Relaxed structures from a DFT study of interstitial O next to interstitial O in InGaZnO4 (P2/m); Ga and Zn ordered in rows

They can include metastable forms, forms that only their symmetry keeps from distorting, and reference structures, such as a clean host or a free molecule. Many lattices were held, and may come from another functional. Learned potentials proposed many of the starting structures, and made any amorphous part.

A supercell with the defect (12 Ga, 12 In, 50 O and 12 Zn atoms, charge -2), relaxed in r2SCAN:
86
Lattice="1.6403 4.7527 -8.5799 1.5974 -6.6892 -8.6074 -9.9304 5.6838 -0.0275" pbc="T T T"
O -0.135 -0.018 -16.992
O -5.088 2.787 -16.905
O -1.861 0.754 -15.031
O -6.653 3.825 -14.921
Ga -5.144 2.751 -14.713
Zn 1.552 -2.677 -14.565
Zn -0.053 0.094 -14.583
Zn -2.092 2.581 -14.461
O -5.029 2.797 -12.766
O -6.642 5.649 -12.772
O -3.36 -0.072 -12.739
O 1.618 -2.824 -12.603
O -0.048 -0.019 -12.599
O -1.704 2.772 -12.575
In -0.049 -1.926 -11.553
In -5.012 0.891 -11.65
In 1.627 0.914 -11.574
In -6.652 3.748 -11.588
In -3.347 3.771 -11.614
In -1.686 0.906 -11.501
O -0.056 -3.841 -10.59
O -1.741 -1.017 -10.562
O -6.67 1.802 -10.551
O -3.403 1.85 -10.586
O -4.992 4.714 -10.645
O -6.633 7.562 -10.631
O -5.089 -1.008 -10.542
O 1.65 -0.953 -10.479
O -0.011 1.924 -10.486
O -1.701 4.75 -10.547
Zn -4.947 4.69 -8.653
Zn -6.681 7.547 -8.66
Zn -0.032 -3.793 -8.604
O -3.53 -2.04 -8.554
Ga -5.101 -1.056 -8.588
Zn -1.75 -1.041 -8.552
Ga -6.621 1.809 -8.605
Zn -3.289 1.848 -8.579
O -6.598 3.667 -8.582
Ga -1.684 4.797 -8.603
Ga -0.031 1.97 -8.523
O -0.074 3.89 -8.521
Ga -8.23 4.675 -8.533
Ga -3.396 7.549 -8.544
O -5.015 0.827 -8.383
O 0.058 -1.862 -8.316
O -8.246 0.936 -8.302
O -1.579 0.929 -8.32
O 1.558 0.899 -8.323
O -3.239 3.816 -8.296
O -5 6.609 -8.288
O -0.097 2.233 -6.551
O -8.037 4.478 -6.573
O -1.825 -1.855 -6.537
O -5.216 -1.082 -6.467
O -6.603 1.76 -6.458
O -2.604 -0.57 -6.364
O -1.731 4.85 -6.414
O 0.067 -3.797 -6.34
O -3.238 1.982 -6.341
O -4.888 4.716 -6.333
O -6.634 7.566 -6.307
Ga 0.098 -1.849 -6.106
Zn -4.864 0.834 -6.079
Ga -8.256 0.938 -6.138
Ga -1.539 1.022 -6.089
Ga -3.251 3.829 -6.074
Zn -8.418 6.551 -6.102
Ga -5.054 6.563 -6.073
Zn -6.467 3.634 -5.992
O -0.132 -0.082 -5.746
O 0.009 -2.048 -4.121
O -4.954 0.917 -4.106
O -1.741 1.055 -4.108
O -3.311 3.836 -4.13
O -8.206 6.674 -4.087
O -6.569 3.781 -4.044
In -1.652 -0.946 -3.138
In -6.632 1.855 -3.081
In 0.001 1.9 -3.087
In -8.299 4.724 -3.134
In -3.333 1.913 -3.022
In -4.982 4.735 -2.944
O -0.019 -0.011 -2.101
O -4.99 2.779 -1.932
Zn -0.017 0.041 -0.122

A supercell with the defect (24 Ga, 24 In, 98 O and 24 Zn atoms, charge -2), relaxed in PBEsol:
170
Lattice="-6.6269 -7.6318 8.5523 -6.6422 7.5823 -8.6074 -3.3892 -9.5682 -8.6349" pbc="T T T"
O -10.001 -1.973 -14.954
Ga -8.404 -2.973 -14.735
O -6.682 -5.746 -12.851
O -13.34 -5.783 -12.837
O -8.376 -2.916 -12.789
O -10.022 -0.096 -12.779
O -11.647 -2.926 -12.667
O -8.311 2.795 -12.679
O -10.008 -5.821 -12.625
In -11.673 -4.837 -11.652
In -8.344 -4.809 -11.7
In -10.015 -1.972 -11.596
In -6.675 -1.972 -11.611
In -8.343 0.893 -11.635
O -11.795 -6.733 -10.688
O -8.192 -6.642 -10.612
O -6.693 -3.881 -10.637
O -8.35 -1.018 -10.639
O -9.987 -3.883 -10.54
O -9.905 -7.667 -8.942
Ga -13.393 -9.616 -8.65
Zn -10.003 -9.577 -8.655
Zn -11.697 -6.799 -8.718
Zn -5.032 -6.718 -8.747
Zn -8.332 -0.979 -8.654
O -13.503 -7.767 -8.555
O -6.647 -7.771 -8.582
Ga -8.3 -6.787 -8.646
Zn -13.255 -3.935 -8.633
Zn -6.716 -3.897 -8.647
Ga -10.002 -3.834 -8.577
O -10.052 -1.903 -8.593
Ga -5.042 -1.002 -8.562
Ga -6.673 1.844 -8.584
Ga -8.317 4.687 -8.585
O -8.402 -4.884 -8.361
O -6.708 3.727 -8.43
O -11.551 -4.865 -8.317
O -4.991 -4.808 -8.277
O -6.649 -1.946 -8.265
O -8.287 0.948 -8.285
O -11.586 -7.554 -6.809
O -8.245 -7.036 -6.705
O -10.041 -3.576 -6.611
O -13.432 -9.708 -6.482
O -6.686 -9.663 -6.473
O -15.173 -6.768 -6.493
O -11.699 -0.971 -6.484
O -9.892 -9.524 -6.432
O -6.666 -3.868 -6.356
O -3.396 -3.894 -6.436
O -13.221 -3.82 -6.396
O -5.056 -1.017 -6.431
O -6.685 1.855 -6.448
O -8.312 4.668 -6.434
O -5.011 -6.693 -6.329
O -12.444 -6.441 -6.339
O -8.244 -0.917 -6.344
O -9.905 1.894 -6.327
O -4.972 4.723 -6.314
Ga -8.322 -10.517 -6.161
Zn -11.633 -10.449 -6.108
Zn -6.62 -7.756 -6.06
Ga -3.442 -7.678 -6.12
Zn -8.458 -4.883 -6.108
Ga -11.5 -4.765 -6.112
Ga -5.031 -4.806 -6.148
Ga -6.667 -1.976 -6.148
Zn -3.345 -1.95 -6.081
Ga -8.278 0.951 -6.073
Zn -5.024 -10.568 -6.033
Zn -13.681 -7.879 -5.976
Ga -9.879 -7.601 -5.953
Zn -9.976 -1.785 -6.047
Zn -5.007 0.921 -6.006
Zn -6.647 3.737 -5.946
O -10.075 -5.812 -5.544
O -9.979 -13.356 -4.164
O -8.342 -10.531 -4.203
O -5.007 -4.804 -4.205
O -6.655 -1.958 -4.218
O -13.297 -1.944 -4.227
O -11.628 -10.514 -4.119
O -9.981 -7.844 -4.065
O -13.309 -7.721 -4.068
O -6.691 -7.658 -4.093
O -8.224 -4.764 -4.056
O -11.763 -4.694 -4.123
O -9.954 -1.924 -4.094
O -3.314 -1.932 -4.112
O -11.599 0.915 -4.119
O -8.28 0.932 -4.149
O -5.003 0.963 -4.034
In -11.665 -12.439 -3.159
In -11.641 -6.692 -3.183
In -8.337 -12.433 -3.101
In -6.695 -9.573 -3.053
In -8.344 -6.7 -3.071
In -5.032 -6.697 -3.089
In -9.983 -3.869 -3.138
In -3.346 -3.849 -3.103
In -11.631 -1.003 -3.08
In -8.308 -0.994 -3.079
In -4.99 -0.989 -3.101
In -9.97 1.857 -3.075
In -3.3 1.889 -3.089
In -9.998 -9.629 -2.962
In -13.326 -3.848 -3.023
In -6.653 -3.833 -3.044
In -6.604 1.877 -2.77
O -11.665 -14.345 -2.17
O -10.022 -5.769 -2.083
O -4.994 -2.911 -2.063
O -8.399 -14.322 -2.014
O -6.711 -11.488 -2.031
O -8.329 -8.626 -2.014
O -5.063 -8.569 -1.965
O -13.3 -5.804 -1.967
O -3.384 -5.751 -2.05
O -11.634 -2.888 -2.05
O -6.656 -0.167 -2.046
O -9.973 -0.064 -1.967
O -3.314 -0.057 -1.988
O -10.004 -11.528 -1.944
O -11.668 -8.618 -1.932
O -6.66 -5.757 -1.932
O -8.336 -2.89 -1.936
O -1.714 -2.873 -1.931
Ga -8.413 -14.357 -0.053
Zn -8.313 -8.622 -0.056
Zn -9.995 -5.755 -0.108
Zn -3.336 -5.731 -0.074
Zn -11.631 -2.918 -0.092
Zn -4.977 -2.873 -0.085
Ga -9.999 -11.516 0.008
Ga -5.032 -8.573 -0.017
Ga -6.676 -5.727 -0.005
Ga -8.325 -2.857 -0.005
Ga -3.298 -0.056 -0.035
O -10.012 -15.298 0.232
O -8.375 -12.476 0.189
O -10.042 -9.618 0.183
O -11.681 -6.746 0.207
O -5.053 -6.683 0.209
O -6.699 -3.837 0.192
O -8.361 -0.972 0.211
O -1.693 -1.024 0.197
O -6.607 -9.541 0.288
O -8.286 -6.662 0.297
O -9.92 -3.825 0.317
O -3.286 -3.804 0.332
O -11.606 -0.993 0.292
O -4.9 -0.958 0.292
O -6.701 -5.726 2.129
O -8.333 -2.852 2.123
O -8.262 -8.573 2.206
O -9.926 -5.721 2.243
O -4.914 -2.833 2.249
Ga -6.629 -9.543 2.435
Ga -8.301 -6.681 2.409
Ga -9.929 -3.822 2.414
Zn -8.26 -12.431 2.497
Zn -4.995 -6.634 2.513
Zn -6.641 -3.784 2.504
Ga -3.302 -3.803 2.475
O -8.288 -6.693 4.346
In -8.302 -8.599 5.47
In -6.626 -5.72 5.476
O -6.671 -7.636 6.504
Zn -6.641 -7.646 8.481

A supercell with the defect (24 Ga, 24 In, 98 O and 24 Zn atoms, charge -2), relaxed in RPBE:
170
Lattice="-6.6269 -7.6318 8.5523 -6.6422 7.5823 -8.6074 -3.3892 -9.5682 -8.6349" pbc="T T T"
O -10.002 -1.973 -14.954
Ga -8.411 -2.986 -14.738
O -6.687 -5.742 -12.853
O -13.334 -5.783 -12.837
O -8.373 -2.915 -12.795
O -10.017 -0.092 -12.788
O -11.646 -2.928 -12.675
O -8.303 2.806 -12.675
O -10.009 -5.825 -12.615
In -8.342 -4.806 -11.696
In -11.673 -4.834 -11.644
In -10.011 -1.968 -11.613
In -6.666 -1.966 -11.619
In -8.333 0.896 -11.647
O -11.808 -6.729 -10.673
O -8.187 -6.645 -10.608
O -6.689 -3.877 -10.639
O -8.346 -1.017 -10.646
O -9.985 -3.874 -10.543
O -9.92 -7.65 -8.921
Zn -11.721 -6.799 -8.694
Zn -5.043 -6.71 -8.745
Zn -8.324 -0.978 -8.661
Zn -10.006 -9.57 -8.644
Ga -8.306 -6.776 -8.649
Zn -13.244 -3.934 -8.633
Zn -6.713 -3.894 -8.65
Ga -9.989 -3.83 -8.582
O -10.048 -1.9 -8.569
Ga -5.041 -0.999 -8.575
Ga -6.668 1.836 -8.598
Ga -8.322 4.683 -8.574
O -13.513 -7.78 -8.547
O -6.658 -7.769 -8.545
O -6.711 3.721 -8.457
O -8.397 -4.878 -8.383
O -11.533 -4.86 -8.323
O -4.988 -4.802 -8.278
O -6.645 -1.946 -8.277
O -8.285 0.948 -8.295
O -11.62 -7.586 -6.758
O -8.263 -6.98 -6.686
O -10.007 -3.601 -6.593
O -13.429 -9.741 -6.485
O -6.694 -9.662 -6.462
O -15.183 -6.759 -6.495
O -11.701 -0.973 -6.476
O -6.682 1.854 -6.453
O -9.887 -9.517 -6.439
O -12.478 -6.407 -6.376
O -6.671 -3.87 -6.354
O -3.385 -3.894 -6.427
O -13.215 -3.81 -6.406
O -5.052 -1.024 -6.428
O -8.307 4.66 -6.433
O -5.018 -6.683 -6.328
O -8.233 -0.914 -6.341
O -9.901 1.886 -6.319
O -4.978 4.709 -6.319
Ga -8.325 -10.521 -6.147
Zn -11.623 -10.446 -6.099
Zn -6.629 -7.749 -6.08
Ga -3.451 -7.675 -6.128
Zn -8.457 -4.908 -6.09
Ga -11.497 -4.751 -6.104
Ga -5.031 -4.796 -6.146
Ga -6.664 -1.982 -6.145
Zn -3.342 -1.949 -6.082
Zn -9.97 -1.783 -6.071
Ga -8.271 0.952 -6.069
Zn -5.026 -10.571 -6.041
Zn -13.699 -7.903 -6.006
Zn -5.006 0.915 -6.011
Ga -9.886 -7.606 -5.941
Zn -6.648 3.727 -5.932
O -10.117 -5.832 -5.436
O -9.978 -13.362 -4.165
O -8.348 -10.537 -4.196
O -5.007 -4.797 -4.206
O -6.652 -1.957 -4.215
O -13.304 -1.943 -4.219
O -11.616 -10.514 -4.115
O -9.958 -7.889 -4.06
O -13.301 -7.719 -4.099
O -6.69 -7.657 -4.106
O -8.204 -4.761 -4.063
O -11.796 -4.643 -4.13
O -9.952 -1.919 -4.11
O -3.315 -1.925 -4.112
O -11.6 0.914 -4.122
O -8.265 0.941 -4.143
O -5.018 0.967 -4.037
In -11.623 -6.675 -3.258
In -11.666 -12.443 -3.161
In -9.982 -3.866 -3.162
In -8.334 -12.438 -3.1
In -6.693 -9.572 -3.061
In -8.344 -6.703 -3.08
In -5.03 -6.696 -3.099
In -3.347 -3.848 -3.107
In -11.632 -1.006 -3.086
In -8.307 -0.994 -3.083
In -4.991 -0.985 -3.099
In -1.678 -0.963 -3.078
In -9.971 1.854 -3.077
In -3.304 1.889 -3.109
In -13.334 -3.839 -2.978
In -6.648 -3.83 -3.032
In -9.997 -9.641 -2.921
In -6.61 1.878 -2.758
O -11.675 -14.35 -2.167
O -10.029 -5.767 -2.106
O -3.382 -5.753 -2.054
O -4.988 -2.907 -2.057
O -8.4 -14.328 -2.009
O -6.711 -11.484 -2.029
O -8.316 -8.622 -2.008
O -5.055 -8.569 -1.97
O -13.282 -5.82 -1.98
O -11.619 -2.883 -2.042
O -6.657 -0.17 -2.033
O -9.973 -0.067 -1.97
O -3.317 -0.044 -1.983
O -10.005 -11.551 -1.937
O -11.672 -8.597 -1.943
O -6.659 -5.761 -1.935
O -8.343 -2.894 -1.943
O -1.733 -2.862 -1.919
Ga -8.418 -14.355 -0.05
Zn -9.998 -5.758 -0.134
Zn -3.335 -5.736 -0.08
Zn -11.629 -2.929 -0.084
Zn -4.98 -2.874 -0.08
Ga -9.991 -11.519 0.014
Zn -8.311 -8.622 -0.05
Ga -5.034 -8.572 -0.024
Ga -6.679 -5.728 -0.01
Ga -8.325 -2.857 -0.013
Ga -10.007 -0.064 -0.02
Ga -3.304 -0.056 -0.033
O -10.021 -15.296 0.23
O -8.363 -12.472 0.181
O -10.041 -9.619 0.159
O -11.672 -6.746 0.214
O -5.053 -6.683 0.207
O -6.701 -3.837 0.181
O -8.358 -0.974 0.2
O -1.699 -1.024 0.208
O -6.605 -9.54 0.277
O -8.293 -6.658 0.287
O -9.913 -3.834 0.311
O -3.292 -3.812 0.335
O -11.614 -1.001 0.286
O -4.904 -0.959 0.289
O -6.703 -5.726 2.13
O -8.334 -2.847 2.13
O -8.264 -8.573 2.207
O -9.928 -5.723 2.259
O -4.916 -2.836 2.255
Ga -6.63 -9.54 2.447
Ga -8.303 -6.679 2.407
Ga -9.926 -3.824 2.411
Zn -8.243 -12.426 2.504
Zn -4.995 -6.632 2.51
Zn -6.645 -3.784 2.502
Ga -3.303 -3.809 2.477
O -8.285 -6.694 4.344
In -6.628 -5.723 5.48
O -6.672 -7.637 6.51
Zn -6.646 -7.648 8.484
